Relaxed crystal structures

MnRhAl2 (P4/mmm), relaxed in r2SCAN+rVV10:
{"group": "P4/mmm", "cell": {"a": 2.887, "c": 6.378}, "sites": [["Mn", "1a", 0, 0, 0], ["Rh", "1b", 0, 0, 0.5], ["Al", "2h", 0.5, 0.5, 0.2584]]}

MnRhAl2 (I4/mmm), relaxed in r2SCAN+rVV10:
{"group": "I4/mmm", "cell": {"a": 4.081, "c": 6.506}, "sites": [["Mn", "2a", 0, 0, 0], ["Rh", "2b", 0, 0, 0.5], ["Al", "4d", 0, 0.5, 0.25]]}

GdRh3B2 (P6/mmm), relaxed in r2SCAN+rVV10:
{"group": "P6/mmm", "cell": {"a": 5.445, "c": 3.046}, "sites": [["Gd", "1a", 0, 0, 0], ["Rh", "3g", 0.5, 0, 0.5], ["B", "2c", "1/3", "2/3", 0]]}

Mn2Rh (Cmcm), relaxed in r2SCAN+rVV10:
{"group": "Cmcm", "cell": {"a": 3.738, "b": 11.678, "c": 3.777}, "sites": [["Mn", "4c", 0, 0.0775, 0.25], ["Mn", "4c", 0, 0.7536, 0.25], ["Rh", "4c", 0, 0.4131, 0.25]]}

Mn2Rh (I4/mmm), relaxed in r2SCAN+rVV10:
{"group": "I4/mmm", "cell": {"a": 3.114, "c": 8.598}, "sites": [["Rh", "2a", 0, 0, 0], ["Mn", "4e", 0, 0, 0.3309]]}

Gd2Rh2Pb (Cmmm), relaxed in r2SCAN+rVV10:
{"group": "Cmmm", "cell": {"a": 3.994, "b": 14.854, "c": 3.773}, "sites": [["Gd", "4i", 0, 0.1424, 0], ["Rh", "4j", 0, 0.3134, 0.5], ["Pb", "2c", 0.5, 0, 0.5]]}

Gd2Rh2Pb (Immm), relaxed in r2SCAN+rVV10:
{"group": "Immm", "cell": {"a": 4.521, "b": 5.873, "c": 8.196}, "sites": [["Pb", "2a", 0, 0, 0], ["Gd", "4j", 0.5, 0, 0.2938], ["Rh", "4h", 0, 0.2231, 0.5]]}
